Relaxed surfaces of Ta3Sb (Pm-3n)

Miller indices refer to the conventional cell with roughly a = 5.3 Å. A slab's termination, or an adsorbate's site, needn't be the most stable one. Unless it was free, the lattice is the bulk crystal's, which may come from another functional.

A (110) slab (6 Sb and 18 Ta atoms), relaxed in r2SCAN with the first 8 atoms held:
24
Lattice="5.27 0 0 0 7.4528 0 0 0 25.1477" pbc="T T F"
Sb 0 0 11.176
Sb 2.635 3.726 11.176
Ta 2.635 0.932 12.108
Ta 0 2.795 12.108
Ta 1.317 5.59 13.04
Ta 3.952 5.59 13.04
Ta 0 0.932 13.971
Ta 2.635 2.795 13.971
Sb 0 3.789 7.49
Sb 2.635 7.391 7.49
Ta 2.635 4.463 8.39
Ta 0 6.716 8.39
Ta 1.317 1.863 9.395
Ta 3.952 1.863 9.395
Ta 0 4.739 10.243
Ta 2.635 6.44 10.243
Sb 0 3.757 14.829
Sb 2.635 7.422 14.829
Ta 2.635 4.694 16.071
Ta 0 6.485 16.071
Ta 1.317 1.863 16.605
Ta 3.952 1.863 16.605
Ta 0 4.34 17.555
Ta 2.635 6.839 17.555

A (110) slab (6 Sb and 18 Ta atoms), relaxed in r2SCAN:
24
Lattice="5.27 0 0 0 7.4528 0 0 0 26.0793" pbc="T T F"
Sb 0 0.036 7.468
Ta 2.635 0.604 8.45
Ta 0 2.94 8.501
Ta 1.315 5.591 9.443
Ta 3.955 5.591 9.443
Ta 2.635 2.769 10.052
Ta 0 1.017 10.223
Sb 2.635 0.04 11.233
Sb 0 3.732 11.25
Ta 2.635 4.675 12.064
Ta 0 6.53 12.093
Ta 1.317 1.874 13.04
Ta 3.952 1.874 13.04
Ta 0 4.675 14.015
Ta 2.635 6.53 13.986
Sb 0 0.04 14.846
Sb 2.635 3.732 14.829
Ta 2.635 1.017 15.856
Ta 0 2.769 16.027
Ta 1.32 5.591 16.636
Ta 3.95 5.591 16.636
Ta 0 0.604 17.629
Ta 2.635 2.94 17.578
Sb 2.635 0.036 18.611

A (211) slab (10 Sb and 30 Ta atoms), relaxed in r2SCAN:
40
Lattice="7.4528 0 0 0 9.1278 0 0 0 24.5815" pbc="T T F"
Ta 2.643 3.991 7.718
Ta 4.81 8.555 7.718
Sb 7.353 3.002 7.908
Sb 0.099 7.566 7.908
Ta 2.195 0.525 7.984
Ta 5.258 5.089 7.984
Ta 4.473 2.3 8.63
Ta 2.98 6.864 8.63
Ta 6.469 0.774 9.611
Ta 0.984 5.338 9.611
Ta 1.858 2.242 10.057
Ta 5.595 6.805 10.057
Sb 3.71 4.545 10.286
Sb 3.742 9.109 10.286
Ta 6.513 3.831 10.668
Ta 0.94 8.395 10.668
Ta 4.682 2.261 11.731
Ta 2.77 6.825 11.731
Sb 0 1.521 12.291
Ta 1.783 3.803 12.291
Sb 0 6.085 12.291
Ta 5.67 8.367 12.291
Ta 2.77 0.782 12.851
Ta 4.682 5.346 12.851
Ta 6.513 3.775 13.914
Ta 0.94 8.339 13.914
Sb 3.71 3.062 14.295
Sb 3.742 7.626 14.295
Ta 5.595 0.801 14.524
Ta 1.858 5.365 14.524
Ta 0.984 2.268 14.97
Ta 6.469 6.832 14.97
Ta 2.98 0.743 15.952
Ta 4.473 5.307 15.952
Ta 5.258 2.518 16.597
Ta 2.195 7.081 16.597
Sb 0.099 0.04 16.673
Sb 7.353 4.604 16.673
Ta 2.643 3.616 16.863
Ta 4.81 8.18 16.863

A (100) slab (12 Sb and 36 Ta atoms), relaxed in r2SCAN:
48
Lattice="7.4528 0 0 0 7.4528 0 0 0 30.7099" pbc="T T F"
Ta 1.863 1.863 7.629
Sb 3.798 3.798 8.569
Sb 7.382 7.382 8.569
Ta 4.571 0.978 8.939
Ta 6.608 2.749 8.939
Ta 0.978 4.571 8.939
Ta 2.749 6.608 8.939
Ta 5.59 5.59 9.925
Ta 1.863 1.863 10.121
Ta 6.521 0.93 11.363
Ta 4.658 2.796 11.363
Ta 2.796 4.658 11.363
Ta 0.93 6.521 11.363
Sb 7.439 3.74 11.489
Sb 3.74 7.439 11.489
Ta 1.863 1.863 12.747
Ta 5.59 5.59 12.666
Sb 3.73 3.73 14.009
Sb 7.45 7.45 14.009
Ta 4.659 0.933 14.069
Ta 6.52 2.793 14.069
Ta 0.933 4.659 14.069
Ta 2.793 6.52 14.069
Ta 5.59 5.59 15.326
Ta 1.863 1.863 15.384
Ta 6.52 0.933 16.641
Ta 4.659 2.793 16.641
Ta 2.793 4.659 16.641
Ta 0.933 6.52 16.641
Sb 3.723 0.003 16.701
Sb 0.003 3.723 16.701
Ta 1.863 1.863 18.044
Ta 5.59 5.59 17.963
Sb 0.014 0.014 19.221
Sb 3.712 3.712 19.221
Ta 4.657 0.932 19.347
Ta 6.523 2.795 19.347
Ta 0.932 4.657 19.347
Ta 2.795 6.523 19.347
Ta 5.59 5.59 20.589
Ta 1.863 1.863 20.785
Ta 6.475 0.845 21.771
Ta 4.704 2.882 21.771
Ta 2.882 4.704 21.771
Ta 0.845 6.475 21.771
Sb 3.655 0.071 22.141
Sb 0.071 3.655 22.141
Ta 5.59 5.59 23.081

A (111) slab (16 Sb and 48 Ta atoms), relaxed in r2SCAN:
64
Lattice="7.4528 0 0 0 12.9087 0 0 0 27.0704" pbc="T T F"
Sb 0.005 0.007 7.517
Ta 5.349 2.374 8.347
Ta 3.09 0.657 8.366
Ta 2.724 3.426 8.354
Ta 6.893 7.089 8.351
Ta 1.598 8.855 8.367
Ta 6.452 9.876 8.356
Sb 0.007 4.303 8.896
Sb 3.73 10.757 8.922
Ta 5.577 0.146 9.747
Ta 4.515 4.803 9.721
Ta 1.908 6.601 9.737
Ta 4.779 7.958 9.724
Ta 1.058 1.547 9.772
Ta 0.804 11.213 9.764
Sb 3.731 2.173 10.692
Sb 0 8.587 10.697
Ta 6.514 2.682 11.202
Ta 1.873 4.322 11.214
Ta 6.516 5.912 11.192
Ta 2.808 9.122 11.207
Ta 5.606 10.757 11.199
Ta 2.775 12.389 11.214
Sb 7.449 0.004 12.03
Sb 3.731 6.45 12.044
Ta 4.67 0.489 12.791
Ta 1.824 2.17 12.792
Ta 4.692 3.796 12.806
Ta 0.935 6.943 12.801
Ta 5.539 8.62 12.796
Ta 0.975 10.248 12.786
Sb 0 4.3 13.533
Sb 3.726 10.76 13.537
Ta 6.509 1.663 14.279
Ta 2.751 4.812 14.284
Ta 5.641 6.44 14.275
Ta 2.792 8.117 14.269
Ta 6.487 11.264 14.264
Ta 1.902 12.89 14.278
Sb 3.73 2.148 15.041
Sb 7.448 8.61 15.026
Ta 0.952 2.671 15.856
Ta 5.574 4.303 15.871
Ta 0.918 5.938 15.863
Ta 4.663 9.149 15.879
Ta 1.854 10.738 15.856
Ta 4.666 12.379 15.869
Sb 3.726 6.474 16.373
Sb 7.448 12.887 16.378
Ta 2.669 0.604 17.299
Ta 5.602 2.005 17.323
Ta 2.922 3.847 17.306
Ta 6.4 7.102 17.346
Ta 1.819 8.459 17.333
Ta 6.664 10.257 17.35
Sb 7.449 4.303 18.149
Sb 3.719 10.757 18.175
Ta 0.636 1.494 18.704
Ta 4.727 5.184 18.714
Ta 2.129 6.205 18.703
Ta 4.286 7.971 18.72
Ta 1.002 11.634 18.717
Ta 5.83 12.686 18.723
Sb 3.722 2.144 19.554

A (310) slab (28 Sb and 84 Ta atoms), relaxed in r2SCAN:
112
Lattice="10.5399 0 0 0 16.6651 0 0 0 26.5655" pbc="T T F"
Sb 0.046 6.539 7.448
Sb 2.623 15.112 7.452
Ta 7.893 15.129 7.799
Ta 2.663 1.33 8.036
Ta 5.33 14.013 8.139
Ta 10.469 14.02 8.15
Ta 3.894 4.021 8.524
Ta 1.391 4.117 8.509
Ta 6.594 4.135 8.562
Ta 9.193 4.195 8.565
Ta 7.879 6.747 8.661
Ta 2.731 6.756 8.676
Sb 7.906 9.973 8.842
Ta 5.258 11.413 8.825
Sb 2.626 9.948 8.853
Ta 10.539 11.419 8.855
Sb 5.319 1.565 9.117
Sb 10.51 1.608 9.126
Ta 2.614 12.873 9.302
Ta 7.896 12.926 9.362
Ta 10.529 8.748 9.519
Ta 5.275 8.77 9.544
Ta 1.31 15.837 10.029
Ta 3.938 15.845 10.02
Ta 6.597 15.799 10.119
Ta 9.2 15.813 10.117
Ta 5.273 6.234 10.236
Ta 7.896 2.07 10.276
Ta 10.528 6.234 10.373
Ta 2.637 2.078 10.457
Sb 2.638 4.982 10.918
Sb 7.897 4.979 10.93
Sb 5.269 13.326 10.874
Sb 10.514 13.339 10.887
Ta 7.922 7.899 11.043
Ta 2.595 7.891 11.08
Ta 5.281 3.725 11.222
Ta 10.53 3.74 11.246
Ta 1.313 10.808 11.488
Ta 3.944 10.789 11.479
Ta 6.581 10.785 11.5
Ta 9.214 10.792 11.511
Ta 2.625 13.786 11.946
Ta 7.891 13.799 12.037
Ta 0.011 1.278 12.148
Ta 5.241 1.262 12.128
Sb 0.001 8.328 12.412
Sb 5.259 8.28 12.371
Sb 2.624 0.006 12.552
Sb 7.899 0.044 12.586
Ta 7.92 2.899 12.923
Ta 5.266 15.422 12.862
Ta 10.527 15.43 12.868
Ta 2.622 2.896 12.996
Ta 3.954 5.825 13.29
Ta 6.578 5.815 13.287
Ta 9.224 5.84 13.276
Ta 1.308 5.851 13.278
Ta 2.65 8.766 13.642
Ta 7.891 8.77 13.57
Ta 5.257 12.901 13.697
Ta 10.535 12.909 13.704
Sb 2.629 11.622 13.979
Sb 7.894 11.66 14.013
Sb 5.271 3.337 14.154
Sb 10.529 3.385 14.195
Ta 5.281 10.387 14.418
Ta 10.511 10.404 14.438
Ta 2.621 14.532 14.528
Ta 7.895 14.544 14.62
Ta 1.311 0.881 15.065
Ta 3.944 0.874 15.054
Ta 6.583 0.858 15.078
Ta 9.214 0.876 15.087
Ta 0.011 7.941 15.343
Ta 5.26 7.925 15.32
Ta 2.652 3.766 15.522
Ta 7.865 3.774 15.486
Sb 2.627 6.687 15.635
Sb 7.908 6.683 15.647
Sb 5.244 14.991 15.678
Sb 10.538 15.004 15.692
Ta 7.907 9.588 16.109
Ta 5.258 5.432 16.192
Ta 0.003 5.431 16.33
Ta 2.626 9.595 16.29
Ta 1.327 12.532 16.446
Ta 3.93 12.518 16.449
Ta 6.58 12.494 16.537
Ta 9.208 12.486 16.545
Ta 0.005 2.895 17.022
Ta 5.259 2.917 17.046
Ta 2.626 15.405 17.203
Ta 7.884 15.457 17.263
Sb 0.049 10.101 17.449
Sb 5.24 10.057 17.44
Ta 5.269 0.247 17.71
Ta 10.527 0.253 17.741
Sb 2.636 1.692 17.723
Sb 7.896 1.718 17.712
Ta 2.609 4.918 17.904
Ta 8.001 4.91 17.89
Ta 1.324 7.53 18.003
Ta 3.923 7.471 18
Ta 9.164 7.644 18.041
Ta 6.661 7.549 18.057
Ta 0.06 14.318 18.426
Ta 5.199 14.311 18.416
Ta 7.933 10.335 18.53
Ta 2.623 13.201 18.766
Sb 5.316 5.127 19.118
Sb 7.893 13.218 19.113

A (221) slab (24 Sb and 72 Ta atoms), relaxed in r2SCAN:
96
Lattice="11.784 0 0 -4.7136 14.1408 0 0 0 25.4399" pbc="T T F"
Sb 2.365 8.706 7.477
Ta 2.002 1.234 7.705
Ta -0.462 8.288 7.658
Ta -1.425 5.697 8.146
Ta -3.761 12.801 8.135
Sb 5.939 5.917 8.275
Sb 3.542 13.009 8.317
Ta 11.03 0.851 8.39
Ta 8.617 7.875 8.391
Ta 1.106 11.419 8.442
Ta 3.497 4.399 8.466
Ta 1.073 6.225 8.91
Ta -1.289 13.253 8.952
Sb 9.323 3.145 9.146
Sb 7.029 10.225 9.132
Ta 6.346 2.952 9.215
Ta 0.824 3.1 9.165
Ta 4.14 10.037 9.233
Ta -1.574 10.182 9.185
Ta 3.491 7.041 9.703
Ta 1.109 14.117 9.737
Ta 3.592 2.205 9.962
Ta 5.918 12.915 10.043
Ta 8.258 5.847 10.068
Ta 1.175 9.311 10.076
Sb 1.263 0.435 10.322
Sb -1.114 7.511 10.306
Ta 8.175 0.797 10.571
Ta 5.842 7.874 10.568
Ta -0.596 4.721 10.895
Ta 5.352 4.662 10.907
Ta 2.947 11.713 10.901
Ta -2.97 11.789 10.923
Sb 2.379 4.7 11.055
Sb -0.009 11.79 11.072
Ta 10.602 1.58 11.316
Ta 8.246 8.659 11.336
Ta 8.224 3.76 11.844
Ta 1.256 7.273 11.835
Ta 5.869 10.816 11.822
Ta 3.619 0.223 11.85
Sb 5.91 1.987 11.897
Sb 3.553 9.043 11.88
Ta 1.149 2.419 12.31
Ta -1.207 9.477 12.324
Ta 4.171 6.321 12.671
Sb 7.072 6.297 12.736
Sb 4.712 13.343 12.704
Ta 1.815 13.398 12.68
Ta -1.815 6.242 12.76
Ta -4.171 13.319 12.769
Ta 3.564 3.08 13.13
Ta 1.207 10.163 13.116
Sb 10.588 3.512 13.543
Ta 8.274 1.739 13.596
Ta 1.094 5.277 13.589
Ta 5.915 8.824 13.618
Sb 8.231 10.597 13.56
Ta -1.256 12.367 13.605
Ta 5.896 3.919 14.124
Ta 3.538 10.981 14.104
Sb 2.334 0.799 14.385
Sb 0.009 7.85 14.368
Ta 5.309 0.778 14.545
Ta 11.146 0.837 14.532
Ta 2.97 7.851 14.516
Ta 8.837 7.927 14.539
Ta 8.322 4.702 14.869
Ta 5.942 11.766 14.872
Sb 3.451 5.064 15.117
Sb 1.114 12.129 15.134
Ta 5.866 6.725 15.397
Ta -1.175 10.329 15.364
Ta 3.526 13.793 15.372
Ta 1.122 3.295 15.478
Ta -1.109 5.523 15.703
Ta -3.491 12.599 15.737
Ta 10.152 2.548 16.225
Ta 7.644 9.603 16.206
Ta 3.89 2.4 16.275
Sb 7.174 2.354 16.294
Sb 4.755 9.415 16.308
Ta 1.574 9.458 16.255
Ta 1.289 6.387 16.488
Ta -1.073 13.415 16.53
Ta 1.216 1.101 16.974
Ta 5.468 4.648 17.05
Ta -1.106 8.221 16.998
Ta 3.167 11.765 17.049
Sb 8.242 6.631 17.123
Sb 5.845 13.723 17.165
Ta 3.761 6.839 17.305
Ta 1.425 13.943 17.293
Ta 2.711 4.266 17.735
Ta 0.462 11.352 17.782
Sb -2.365 10.934 17.963

A (210) slab (10 Sb and 30 Ta atoms), relaxed in r2SCAN with the first 16 atoms held:
40
Lattice="5.27 0 0 0 11.784 0 0 0 26.0948" pbc="T T F"
Sb 0 9.427 10.985
Ta 0 2.357 11.574
Sb 2.635 1.178 12.164
Ta 2.635 4.124 12.164
Ta 1.317 7.07 12.164
Ta 3.952 7.07 12.164
Ta 2.635 10.016 12.164
Ta 0 0 12.753
Sb 0 4.714 13.342
Ta 0 9.427 13.931
Ta 1.317 2.357 14.52
Ta 3.952 2.357 14.52
Ta 2.635 5.303 14.52
Sb 2.635 8.249 14.52
Ta 2.635 11.195 14.52
Ta 0 7.07 15.11
Sb 2.635 10.622 7.331
Ta 2.635 1.861 7.497
Ta 2.635 7.382 7.504
Ta 1.384 4.68 7.64
Ta 3.886 4.68 7.64
Ta 0 9.684 8.164
Sb 0 2.282 8.586
Ta 0 7.152 9.053
Ta 2.635 8.815 9.71
Ta 2.635 2.941 9.799
Ta 1.309 11.782 9.814
Ta 3.961 11.782 9.814
Sb 2.635 5.918 9.909
Ta 0 4.708 10.344
Sb 0 11.768 15.556
Ta 0 4.692 16.245
Ta 1.3 9.484 16.735
Ta 3.97 9.484 16.735
Ta 2.635 6.691 16.888
Ta 2.635 0.556 17.024
Sb 2.635 3.565 17.012
Ta 0 2.125 17.286
Sb 0 7.109 18.032
Ta 0 11.513 18.317

A (321) slab (16 Sb and 48 Ta atoms), relaxed in r2SCAN with the first 24 atoms held:
64
Lattice="9.1278 0 0 3.0426 11.3844 0 0 0 26.1676" pbc="T T F"
Ta 8.367 5.082 11.323
Ta 6.846 7.928 11.323
Ta 2.282 1.22 11.675
Ta 3.803 6.912 11.675
Sb 4.564 9.758 11.675
Sb 9.128 9.758 11.675
Ta 8.367 0.203 12.027
Ta 6.846 3.049 12.027
Ta 5.325 1.016 12.732
Ta 3.803 3.863 12.732
Ta 0.761 2.846 13.084
Sb 1.521 5.692 13.084
Sb 6.085 5.692 13.084
Ta 2.282 8.538 13.084
Ta 8.367 7.522 13.436
Ta 6.846 10.368 13.436
Ta 5.325 8.335 14.14
Ta 3.803 11.181 14.14
Sb 3.043 1.626 14.492
Sb 7.607 1.626 14.492
Ta 8.367 4.472 14.492
Ta 9.888 10.165 14.492
Ta 5.325 3.456 14.844
Ta 3.803 6.302 14.844
Sb 6.119 10.567 7.505
Sb 10.522 10.556 7.477
Ta 8.566 1.813 7.699
Ta 5.071 1.257 7.886
Ta 4.007 3.94 8.072
Ta 9.627 4.372 8.453
Ta 2.29 1.974 8.643
Sb 7.581 6.463 8.791
Sb 2.986 6.576 8.787
Ta 6.858 3.46 8.921
Ta 8.466 9.215 8.94
Ta 5.197 8.45 9.226
Ta 3.825 11.225 9.268
Ta 6.785 0.658 9.888
Ta 11.42 9.177 9.999
Ta 5.325 5.246 10.251
Ta 6.923 10.964 10.267
Sb 4.544 2.44 10.399
Sb 9.121 2.413 10.4
Ta 2.248 4.281 10.532
Ta 9.872 7.14 10.636
Ta 2.288 4.225 15.554
Ta 9.929 7.099 15.641
Sb 3.062 8.979 15.748
Sb 7.608 8.964 15.752
Ta 6.828 6.151 15.897
Ta 5.273 0.444 16.058
Ta 0.729 2.157 16.168
Ta 5.32 10.806 16.442
Ta 8.25 0.135 16.833
Ta 6.902 2.891 16.914
Ta 3.687 2.239 17.153
Ta 5.325 7.976 17.265
Sb 9.149 4.785 17.373
Sb 4.607 4.966 17.425
Ta 9.91 9.336 17.503
Ta 2.57 7.077 17.74
Ta 8.149 7.454 18.081
Ta 7.241 10.148 18.23
Ta 3.567 9.627 18.433

A (321) slab (32 Sb and 96 Ta atoms), relaxed in r2SCAN:
128
Lattice="9.1278 0 0 -3.0426 22.7688 0 0 0 26.8719" pbc="T T F"
Ta 4.91 20.719 7.633
Ta 7.089 0.609 7.789
Ta 3.677 1.321 8.311
Ta 2.304 21.567 8.335
Sb 1.431 3.182 8.361
Sb 6.058 3.327 8.414
Sb 4.454 14.568 8.419
Ta 0.672 0.029 8.554
Sb -0.013 14.693 8.586
Ta 2.513 5.908 8.698
Ta 5.44 17.249 8.74
Ta 8.156 5.344 8.9
Ta 3.881 11.665 8.877
Ta 2.068 16.657 8.924
Ta 0.808 19.293 9.032
Ta 7.078 7.946 9.078
Ta 3.585 8.606 9.526
Ta -2.462 19.984 9.513
Ta 5.38 6.035 9.665
Ta -0.776 17.364 9.736
Sb 1.416 10.549 9.751
Ta 3.776 19.055 9.801
Ta 8.433 1.913 9.914
Ta 0.808 7.516 9.936
Sb 6.193 10.571 9.88
Ta 2.287 13.375 10.012
Sb -0.047 21.864 9.964
Ta 5.337 0.996 10.231
Ta 3.813 3.914 10.227
Sb 4.54 21.885 10.162
Ta -0.89 12.57 10.298
Ta 6.832 15.316 10.372
Ta 2.336 1.787 10.888
Ta 0.769 4.698 10.86
Ta 3.733 16.064 10.918
Ta 5.336 13.223 11.006
Ta 6.914 3.664 11.281
Ta -0.714 9.31 11.275
Sb 3.068 6.492 11.415
Sb 7.632 6.492 11.441
Ta 0.784 15.027 11.406
Sb 1.506 17.877 11.426
Sb 5.989 17.907 11.441
Ta 2.243 20.674 11.354
Ta 5.343 8.326 11.579
Ta 3.773 11.194 11.605
Ta -0.818 19.678 11.697
Ta -2.27 22.545 11.683
Ta 2.296 9.149 12.313
Ta 0.757 12.051 12.318
Ta 6.81 0.68 12.435
Ta 5.343 20.514 12.491
Sb 0.035 2.422 12.69
Sb 4.528 2.461 12.691
Ta 5.337 5.272 12.669
Ta 6.856 10.986 12.721
Ta -0.816 16.677 12.725
Ta 0.775 22.374 12.743
Sb -1.523 13.833 12.813
Sb 3.058 13.809 12.795
Ta 2.286 4.238 13.049
Ta 0.775 7.133 13.052
Ta 5.321 15.62 13.084
Ta 3.731 18.531 13.112
Ta 8.439 5.051 13.76
Ta 6.85 7.962 13.788
Ta 2.267 16.449 13.82
Ta 0.757 19.344 13.823
Ta 2.268 1.208 14.129
Ta 3.858 6.905 14.147
Sb 4.565 9.749 14.059
Sb -0.016 9.773 14.077
Ta 5.314 12.596 14.151
Ta -2.294 18.31 14.203
Sb -1.486 21.121 14.181
Sb 3.008 21.16 14.182
Ta 8.403 0.133 14.437
Ta 6.828 3.068 14.38
Ta 2.286 11.531 14.553
Ta 0.747 14.433 14.558
Ta 5.313 1.037 15.189
Ta 3.861 3.904 15.175
Ta -0.73 12.388 15.267
Ta 6.827 15.256 15.293
Sb 1.537 5.705 15.446
Sb 6.181 5.675 15.431
Sb 4.538 17.09 15.431
Ta 0.8 2.908 15.518
Ta 2.258 8.555 15.466
Sb -0.025 17.09 15.457
Ta 3.757 14.272 15.597
Ta 5.257 19.918 15.591
Ta 6.835 10.359 15.866
Ta -0.691 7.518 15.954
Ta 2.273 18.884 16.012
Ta 0.707 21.795 15.984
Ta 5.338 8.266 16.5
Ta 3.932 11.012 16.574
Ta -0.77 19.668 16.645
Ta -2.295 22.586 16.641
Sb 7.63 1.697 16.709
Sb 3.09 1.718 16.908
Ta 0.756 10.207 16.86
Ta 2.234 16.066 16.935
Sb 5.978 13.011 16.992
Ta 3.737 21.669 16.958
Ta 8.395 4.527 17.071
Ta 3.818 6.218 17.136
Sb 1.626 13.033 17.121
Ta -2.337 17.547 17.207
Ta -0.542 14.976 17.346
Ta 5.505 3.598 17.359
Ta 2.235 4.289 17.839
Ta 5.093 15.636 17.794
Ta 0.975 6.925 17.948
Ta -0.839 11.917 17.995
Ta 4.015 18.238 17.972
Ta 6.731 6.333 18.132
Ta 0.53 17.674 18.173
Ta 5.413 0.784 18.318
Sb 3.056 8.889 18.286
Ta 0.739 2.015 18.537
Sb 7.717 9.013 18.453
Sb 6.112 20.255 18.458
Sb 1.611 20.399 18.511
Ta -0.634 22.261 18.561
Ta 8.124 0.204 19.083
Ta 7.26 2.863 19.239
